Relaxed structures: Pm-3m TbHg(110) on C2/m AlNbO4(110)

2 cells of TbHg(110) on 1 of AlNbO4(110), with [1-1-1] along [1-10]; the film is strained by +3.3% and −1.7% in the plane and −0.9% along its normal. The learned potential PET-MAD placed the film on the substrate, for up to three pairs of terminations. DFT then relaxed up to 6 Å on each side of the interface, with the rest of the substrate held and the rest of the film rigid, and the same atoms of each slab alone.

The interface (12 Al, 10 Hg, 12 Nb, 48 O and 10 Tb atoms), relaxed in r2SCAN+rVV10:
92
Lattice="6.338 0 0 1.8918 6.1866 0 0 0 46.08" pbc="T T F"
O 3.994 6.161 6.778
O 3.838 2.087 7.133
O 5.892 4.483 7.25
Al 3.798 0.165 7.422
O 5.606 0.463 7.536
Nb 5.616 2.739 7.7
O 1.046 2.178 8.149
Nb 2.882 6.098 8.231
O 2.7 4.307 8.486
Al 2.753 2.523 8.722
O 2.998 0.585 9.019
O 4.809 2.817 9.348
O 0.851 0.338 10.28
O 2.631 2.526 10.626
Al 2.703 0.57 10.877
O 4.781 4.952 11.131
Nb 4.639 3.178 11.267
O 4.465 0.881 11.409
O 6.318 2.6 11.789
Nb 6.158 0.302 11.958
O 1.577 4.705 12.085
Al 1.725 2.892 12.304
O 1.836 0.944 12.524
O 3.573 3.113 12.859
O 6.104 0.693 13.878
O 1.504 2.862 14.213
Al 1.615 0.914 14.433
O 3.654 5.287 14.652
Nb 3.519 3.504 14.78
O 3.36 1.206 14.949
O 5.206 2.94 15.359
Nb 5.046 0.642 15.528
O 6.803 5.045 15.656
Al 6.951 3.232 15.874
O 0.724 1.284 16.095
O 2.461 3.453 16.429
O 4.992 1.033 17.448
O 6.729 3.202 17.783
Al 0.502 1.254 18.003
O 2.542 5.627 18.222
Nb 2.407 3.844 18.35
O 2.247 1.546 18.519
O 4.093 3.28 18.929
Nb 3.934 0.982 19.098
O 5.691 5.386 19.226
Al 5.838 3.572 19.445
O 5.949 1.624 19.665
O 1.349 3.794 19.999
O 3.88 1.373 21.019
O 5.617 3.542 21.353
Al 5.728 1.595 21.573
O 7.768 5.967 21.792
Nb 1.295 4.184 21.92
O 1.119 1.902 22.092
O 2.985 3.61 22.476
Nb 2.804 1.329 22.666
O 4.571 5.727 22.727
Al 4.738 3.934 22.949
O 4.857 1.967 23.251
O 6.58 4.138 23.607
O 2.73 1.657 24.574
O 4.459 3.969 24.81
Al 4.563 1.924 25.091
O 4.695 0.139 25.445
Nb 6.376 4.554 25.538
O 1.784 3.951 25.946
O 6.16 2.29 26.023
Nb 1.691 1.753 26.31
Al 3.505 4.29 26.294
O 3.343 6.077 26.597
O 3.682 2.434 26.677
O 5.176 4.501 27.228
Tb 5.285 2.495 28.322
Tb 4.212 5.932 28.803
Hg 2.055 2.738 29.046
Hg 7.38 5.664 29.256
Hg 5.496 4.019 31.223
Tb 4.273 1.054 31.543
Hg 1.095 1.166 31.523
Tb 2.376 4.194 31.564
Hg 3.17 2.682 34.097
Tb 6.339 2.682 34.097
Tb 4.115 5.776 34.097
Hg 7.284 5.776 34.097
Hg 1.112 1.147 36.717
Tb 4.276 1.133 36.674
Tb 2.053 4.226 36.674
Hg 5.227 4.24 36.717
Hg 3.159 2.69 39.253
Tb 6.331 2.687 39.267
Tb 4.108 5.78 39.267
Hg 7.273 5.783 39.253

The slab of C2/m AlNbO4(110) alone (12 Al, 12 Nb and 48 O atoms), relaxed in r2SCAN+rVV10:
72
Lattice="6.338 0 0 1.8918 6.1866 0 0 0 33.6" pbc="T T F"
O 3.994 6.161 6.639
O 3.838 2.087 6.994
O 5.892 4.483 7.111
Al 3.798 0.165 7.284
O 5.606 0.463 7.397
Nb 5.616 2.739 7.562
O 1.046 2.178 8.01
Nb 2.882 6.098 8.093
O 2.7 4.307 8.348
Al 2.753 2.523 8.583
O 2.998 0.585 8.881
O 4.809 2.817 9.209
O 0.851 0.338 10.142
O 2.631 2.526 10.487
Al 2.703 0.57 10.738
O 4.781 4.952 10.993
Nb 4.639 3.178 11.129
O 4.465 0.881 11.271
O 6.318 2.6 11.65
Nb 6.158 0.302 11.819
O 1.577 4.705 11.947
Al 1.725 2.892 12.166
O 1.836 0.944 12.386
O 3.573 3.113 12.721
O 6.104 0.693 13.74
O 1.504 2.862 14.075
Al 1.615 0.914 14.295
O 3.654 5.287 14.513
Nb 3.519 3.504 14.641
O 3.36 1.206 14.81
O 5.206 2.94 15.22
Nb 5.046 0.642 15.39
O 6.803 5.045 15.517
Al 6.951 3.232 15.736
O 0.724 1.284 15.956
O 2.461 3.453 16.291
O 4.992 1.033 17.31
O 6.729 3.202 17.645
Al 0.502 1.254 17.865
O 2.542 5.627 18.084
Nb 2.407 3.844 18.212
O 2.247 1.546 18.381
O 4.093 3.28 18.791
Nb 3.934 0.982 18.96
O 5.691 5.386 19.088
Al 5.838 3.572 19.306
O 5.949 1.624 19.527
O 1.349 3.794 19.861
O 3.88 1.373 20.88
O 5.617 3.542 21.215
Al 5.728 1.595 21.435
O 7.768 5.967 21.654
Nb 1.295 4.184 21.782
O 1.131 1.882 21.907
O 2.989 3.603 22.335
Nb 2.807 1.314 22.473
O 4.567 5.723 22.605
Al 4.755 3.917 22.863
O 4.821 1.956 23.117
O 6.599 4.144 23.46
O 2.623 1.666 24.39
O 4.456 3.91 24.718
Al 4.693 1.947 25.017
O 4.731 0.163 25.243
Nb 6.457 4.556 25.505
O 6.402 2.306 25.586
Nb 1.84 1.756 26.052
O 1.846 4.014 26.207
Al 3.653 4.322 26.314
O 1.562 0.007 26.471
O 3.625 2.393 26.594
O 5.344 4.516 26.962

The strained slab of Pm-3m TbHg(110) alone (10 Hg and 10 Tb atoms), relaxed in r2SCAN+rVV10:
20
Lattice="6.338 0 0 1.8918 6.1866 0 0 0 24" pbc="T T F"
Tb 6.465 2.722 6.855
Tb 4.246 5.82 6.855
Hg 3.296 2.727 6.986
Hg 7.416 5.814 6.986
Hg 1.244 1.176 9.358
Hg 5.358 4.268 9.353
Tb 4.412 1.175 9.476
Tb 2.188 4.269 9.47
Hg 3.299 2.72 12.009
Tb 6.468 2.72 12.009
Tb 4.244 5.813 12.009
Hg 7.413 5.813 12.009
Hg 1.241 1.185 14.63
Tb 4.405 1.171 14.587
Tb 2.182 4.264 14.587
Hg 5.356 4.278 14.63
Hg 3.288 2.728 17.166
Tb 6.46 2.725 17.18
Tb 4.237 5.818 17.18
Hg 7.402 5.821 17.166
